Relaxed structures from a DFT study of cyclo[C(CH3)(O)CHCHCHCH] adsorbed on Rh(111)

They can include metastable forms and reference structures, such as a clean host or a free molecule. Learned potentials proposed many of the starting structures, and made any amorphous part.

A slab (C6H7ORh64), relaxed in rev-vdW-DF2 with the first 32 atoms held:
78
Lattice="10.7803 0 0 -5.3901 9.336 0 0 0 25" pbc="T T F"
Rh 0 1.556 6
Rh 2.695 1.556 6
Rh 5.39 1.556 6
Rh 8.085 1.556 6
Rh -1.347 3.89 6
Rh 1.347 3.89 6
Rh 4.043 3.89 6
Rh 6.738 3.89 6
Rh -2.695 6.224 6
Rh 0 6.224 6
Rh 2.695 6.224 6
Rh 5.39 6.224 6
Rh -4.043 8.558 6
Rh -1.348 8.558 6
Rh 1.348 8.558 6
Rh 4.043 8.558 6
Rh 1.347 0.778 8.2
Rh 4.043 0.778 8.2
Rh 6.738 0.778 8.2
Rh 9.433 0.778 8.2
Rh 0 3.112 8.2
Rh 2.695 3.112 8.2
Rh 5.39 3.112 8.2
Rh 8.085 3.112 8.2
Rh -1.347 5.446 8.2
Rh 1.347 5.446 8.2
Rh 4.043 5.446 8.2
Rh 6.738 5.446 8.2
Rh -2.695 7.78 8.2
Rh 0 7.78 8.2
Rh 2.695 7.78 8.2
Rh 5.39 7.78 8.2
Rh -0.004 0.01 10.388
Rh 2.676 0.017 10.396
Rh 5.384 0 10.369
Rh 8.1 -0.001 10.376
Rh -1.343 2.333 10.367
Rh 1.34 2.322 10.406
Rh 4.024 2.328 10.383
Rh 6.74 2.326 10.368
Rh -0.001 4.665 10.357
Rh 2.688 4.668 10.363
Rh 5.38 4.674 10.359
Rh 8.079 4.67 10.356
Rh -4.049 7.013 10.36
Rh -1.357 7.013 10.365
Rh 1.347 7.01 10.362
Rh 4.044 7.022 10.376
Rh 5.395 1.56 12.522
Rh 8.045 1.583 12.523
Rh -1.372 3.926 12.515
Rh 1.346 3.929 12.526
Rh 4.034 3.897 12.526
Rh 6.721 3.897 12.524
Rh -2.7 6.218 12.524
Rh -0.003 6.227 12.523
Rh 2.685 6.234 12.528
Rh 5.387 6.195 12.516
Rh -1.341 8.539 12.538
Rh 1.341 8.553 12.529
Rh 2.691 1.536 12.6
Rh -4.051 8.524 12.587
Rh 4.059 8.533 12.636
Rh -0.034 1.614 12.665
O 2.711 1.179 14.535
C -4.478 8.755 14.632
C 4.822 8.879 14.621
C 9.906 0.979 14.661
C 0.33 1.735 14.765
H 8.913 1.363 14.918
C 1.483 0.79 15.11
H 0.357 2.762 15.14
H -4.059 7.874 15.136
H 4.188 8.165 15.164
C 1.711 0.759 16.63
H 2.517 0.048 16.862
H 2.011 1.757 16.981
H 0.796 0.45 17.157

A slab (C6H7ORh64), relaxed in rev-vdW-DF2 with the first 32 atoms held:
78
Lattice="10.7803 0 0 -5.3901 9.336 0 0 0 25" pbc="T T F"
Rh 0 1.556 6
Rh 2.695 1.556 6
Rh 5.39 1.556 6
Rh 8.085 1.556 6
Rh -1.347 3.89 6
Rh 1.347 3.89 6
Rh 4.043 3.89 6
Rh 6.738 3.89 6
Rh -2.695 6.224 6
Rh 0 6.224 6
Rh 2.695 6.224 6
Rh 5.39 6.224 6
Rh -4.043 8.558 6
Rh -1.348 8.558 6
Rh 1.348 8.558 6
Rh 4.043 8.558 6
Rh 1.347 0.778 8.2
Rh 4.043 0.778 8.2
Rh 6.738 0.778 8.2
Rh 9.433 0.778 8.2
Rh 0 3.112 8.2
Rh 2.695 3.112 8.2
Rh 5.39 3.112 8.2
Rh 8.085 3.112 8.2
Rh -1.347 5.446 8.2
Rh 1.347 5.446 8.2
Rh 4.043 5.446 8.2
Rh 6.738 5.446 8.2
Rh -2.695 7.78 8.2
Rh 0 7.78 8.2
Rh 2.695 7.78 8.2
Rh 5.39 7.78 8.2
Rh -0.001 0.02 10.368
Rh 2.691 0.007 10.362
Rh 5.389 0.003 10.357
Rh 8.085 0.013 10.364
Rh -1.338 2.342 10.381
Rh 4.035 2.34 10.356
Rh 6.741 2.34 10.359
Rh 1.342 2.362 10.4
Rh -2.68 4.656 10.388
Rh -0.004 4.66 10.385
Rh 2.68 4.665 10.368
Rh 5.387 4.672 10.359
Rh -4.04 7.004 10.357
Rh -1.332 6.985 10.386
Rh 1.339 6.999 10.358
Rh 4.024 6.998 10.381
Rh 2.722 1.535 12.525
Rh 8.051 1.547 12.52
Rh 5.379 1.558 12.526
Rh 4.069 3.883 12.523
Rh 6.703 3.905 12.525
Rh 5.388 6.236 12.527
Rh -2.734 6.251 12.525
Rh 2.731 6.251 12.534
Rh -4.049 8.56 12.523
Rh -1.349 8.558 12.523
Rh 1.341 8.591 12.523
Rh 4.039 8.56 12.518
Rh -0.007 1.543 12.6
Rh -0.044 6.263 12.553
Rh 1.395 3.839 12.698
Rh -1.416 3.902 12.711
O 1.048 5.454 14.097
C -0.063 2.152 14.632
C -1.323 2.916 14.696
C 1.025 3.143 14.688
C -1.052 4.315 14.787
H 8.51 2.455 14.99
C 0.438 4.51 15.051
H 0.023 1.192 15.155
H 1.978 2.859 15.151
H -1.765 5.035 15.196
C 0.741 5.012 16.451
H 1.828 5.096 16.592
H 0.286 6.003 16.6
H 0.336 4.318 17.202

A slab (C6H7ORh64), relaxed in rev-vdW-DF2 with the first 32 atoms held:
78
Lattice="10.7803 0 0 -5.3901 9.336 0 0 0 25" pbc="T T F"
Rh 0 1.556 6
Rh 2.695 1.556 6
Rh 5.39 1.556 6
Rh 8.085 1.556 6
Rh -1.347 3.89 6
Rh 1.347 3.89 6
Rh 4.043 3.89 6
Rh 6.738 3.89 6
Rh -2.695 6.224 6
Rh 0 6.224 6
Rh 2.695 6.224 6
Rh 5.39 6.224 6
Rh -4.043 8.558 6
Rh -1.348 8.558 6
Rh 1.348 8.558 6
Rh 4.043 8.558 6
Rh 1.347 0.778 8.2
Rh 4.043 0.778 8.2
Rh 6.738 0.778 8.2
Rh 9.433 0.778 8.2
Rh 0 3.112 8.2
Rh 2.695 3.112 8.2
Rh 5.39 3.112 8.2
Rh 8.085 3.112 8.2
Rh -1.347 5.446 8.2
Rh 1.347 5.446 8.2
Rh 4.043 5.446 8.2
Rh 6.738 5.446 8.2
Rh -2.695 7.78 8.2
Rh 0 7.78 8.2
Rh 2.695 7.78 8.2
Rh 5.39 7.78 8.2
Rh 2.688 0 10.357
Rh 5.386 0.006 10.358
Rh 8.073 0.009 10.364
Rh 10.768 0.001 10.362
Rh 1.334 2.341 10.36
Rh 4.039 2.341 10.359
Rh -1.354 2.358 10.386
Rh 6.738 2.366 10.391
Rh -2.689 4.677 10.401
Rh -0.014 4.683 10.38
Rh 2.68 4.671 10.366
Rh 5.402 4.669 10.377
Rh -1.35 7.002 10.363
Rh 1.325 6.999 10.372
Rh 4.042 6.995 10.375
Rh 6.739 6.997 10.37
Rh 0 1.528 12.523
Rh 8.068 1.526 12.524
Rh 2.686 1.556 12.523
Rh 5.376 1.554 12.523
Rh 1.36 3.879 12.526
Rh 4.006 3.892 12.519
Rh 2.672 6.233 12.527
Rh 5.36 6.236 12.541
Rh -4.063 8.575 12.522
Rh -1.36 8.593 12.517
Rh 1.331 8.556 12.526
Rh 4.024 8.559 12.53
Rh 6.703 3.892 12.591
Rh -0.037 6.236 12.626
Rh -2.701 6.274 12.57
Rh -1.342 3.829 12.698
O 6.599 4.415 14.492
C -0.839 5.899 14.612
C -2.312 6.084 14.619
C -0.594 4.452 14.693
C -1.829 3.751 14.788
H 0.379 4.037 14.972
C 7.834 4.748 15.099
H -0.177 6.601 15.138
H -2.697 6.99 15.105
H 8.873 2.729 15.169
C 7.568 4.801 16.611
H 6.783 5.543 16.815
H 7.224 3.818 16.965
H -2.301 5.083 17.159

A slab (C6H7ORh64), relaxed in rev-vdW-DF2 with the first 32 atoms held:
78
Lattice="10.7803 0 0 -5.3901 9.336 0 0 0 25" pbc="T T F"
Rh 0 1.556 6
Rh 2.695 1.556 6
Rh 5.39 1.556 6
Rh 8.085 1.556 6
Rh -1.347 3.89 6
Rh 1.347 3.89 6
Rh 4.043 3.89 6
Rh 6.738 3.89 6
Rh -2.695 6.224 6
Rh 0 6.224 6
Rh 2.695 6.224 6
Rh 5.39 6.224 6
Rh -4.043 8.558 6
Rh -1.348 8.558 6
Rh 1.348 8.558 6
Rh 4.043 8.558 6
Rh 1.347 0.778 8.2
Rh 4.043 0.778 8.2
Rh 6.738 0.778 8.2
Rh 9.433 0.778 8.2
Rh 0 3.112 8.2
Rh 2.695 3.112 8.2
Rh 5.39 3.112 8.2
Rh 8.085 3.112 8.2
Rh -1.347 5.446 8.2
Rh 1.347 5.446 8.2
Rh 4.043 5.446 8.2
Rh 6.738 5.446 8.2
Rh -2.695 7.78 8.2
Rh 0 7.78 8.2
Rh 2.695 7.78 8.2
Rh 5.39 7.78 8.2
Rh 0.005 0.003 10.359
Rh 2.708 0.009 10.412
Rh 5.369 0.01 10.408
Rh 8.07 0.005 10.358
Rh 1.36 2.323 10.38
Rh 4.036 2.326 10.385
Rh 6.715 2.322 10.381
Rh 9.427 2.333 10.36
Rh 0 4.665 10.358
Rh 2.7 4.659 10.363
Rh 5.377 4.659 10.366
Rh 8.075 4.668 10.359
Rh -4.046 7.011 10.36
Rh -1.352 7.012 10.364
Rh 1.339 7.011 10.363
Rh 4.036 7.006 10.36
Rh -0.026 1.562 12.526
Rh 8.089 1.56 12.526
Rh -1.358 3.894 12.525
Rh 1.306 3.91 12.514
Rh 4.032 3.93 12.523
Rh 6.757 3.908 12.51
Rh -2.711 6.21 12.52
Rh 0.001 6.206 12.518
Rh 2.69 6.237 12.522
Rh 5.381 6.236 12.525
Rh -1.352 8.531 12.548
Rh -4.083 8.555 12.526
Rh 1.371 8.555 12.53
Rh 4.033 8.564 12.525
Rh 2.669 1.576 12.721
Rh 5.397 1.57 12.726
O -1.374 8.334 14.502
C 3.285 2.489 14.666
C 4.767 2.485 14.668
C 2.824 1.144 14.806
C 5.221 1.138 14.811
H 2.709 3.37 14.958
H 5.346 3.364 14.962
C 4.019 0.242 15.162
H 1.844 0.899 15.227
H 6.196 0.89 15.239
C -1.375 9.278 16.668
H -2.268 8.689 16.921
H -0.482 8.691 16.926
H 4.013 0.872 17.256

A slab (C6H7ORh64), relaxed in rev-vdW-DF2 with the first 32 atoms held:
78
Lattice="10.7803 0 0 -5.3901 9.336 0 0 0 25" pbc="T T F"
Rh 0 1.556 6
Rh 2.695 1.556 6
Rh 5.39 1.556 6
Rh 8.085 1.556 6
Rh -1.347 3.89 6
Rh 1.347 3.89 6
Rh 4.043 3.89 6
Rh 6.738 3.89 6
Rh -2.695 6.224 6
Rh 0 6.224 6
Rh 2.695 6.224 6
Rh 5.39 6.224 6
Rh -4.043 8.558 6
Rh -1.348 8.558 6
Rh 1.348 8.558 6
Rh 4.043 8.558 6
Rh 1.347 0.778 8.2
Rh 4.043 0.778 8.2
Rh 6.738 0.778 8.2
Rh 9.433 0.778 8.2
Rh 0 3.112 8.2
Rh 2.695 3.112 8.2
Rh 5.39 3.112 8.2
Rh 8.085 3.112 8.2
Rh -1.347 5.446 8.2
Rh 1.347 5.446 8.2
Rh 4.043 5.446 8.2
Rh 6.738 5.446 8.2
Rh -2.695 7.78 8.2
Rh 0 7.78 8.2
Rh 2.695 7.78 8.2
Rh 5.39 7.78 8.2
Rh 2.692 0.005 10.359
Rh 1.329 2.33 10.381
Rh 4.045 2.336 10.357
Rh 6.753 2.317 10.386
Rh 9.424 2.331 10.358
Rh -2.696 4.671 10.357
Rh 0 4.681 10.364
Rh 2.694 4.688 10.368
Rh 5.386 4.675 10.362
Rh -1.344 7.008 10.359
Rh 1.357 7.01 10.381
Rh 4.037 7.03 10.4
Rh 6.73 7.008 10.356
Rh 0.015 9.324 10.388
Rh 2.691 9.328 10.385
Rh 5.375 9.333 10.368
Rh 0.035 1.583 12.534
Rh 2.692 1.568 12.527
Rh 5.351 1.583 12.525
Rh -1.354 3.924 12.523
Rh 1.344 3.892 12.518
Rh 4.036 3.893 12.523
Rh 6.736 3.89 12.523
Rh -2.706 6.226 12.526
Rh -0.034 6.215 12.52
Rh 5.417 6.203 12.525
Rh -4.016 8.55 12.523
Rh -1.383 8.573 12.524
Rh 8.041 1.596 12.553
Rh 2.687 6.212 12.6
Rh 4.09 8.506 12.698
Rh 1.278 8.571 12.712
O 9.135 0.785 14.097
C 2.625 6.822 14.631
C 1.368 7.59 14.697
C 3.717 7.809 14.686
C 1.644 8.987 14.788
H 0.419 7.132 14.991
H 4.668 7.522 15.149
C 3.134 9.178 15.051
H 6.323 0.374 15.196
H 2.709 5.862 15.155
C 8.832 0.343 16.45
H 9.92 0.42 16.59
H 8.382 1.336 16.6
H 3.033 8.987 17.202
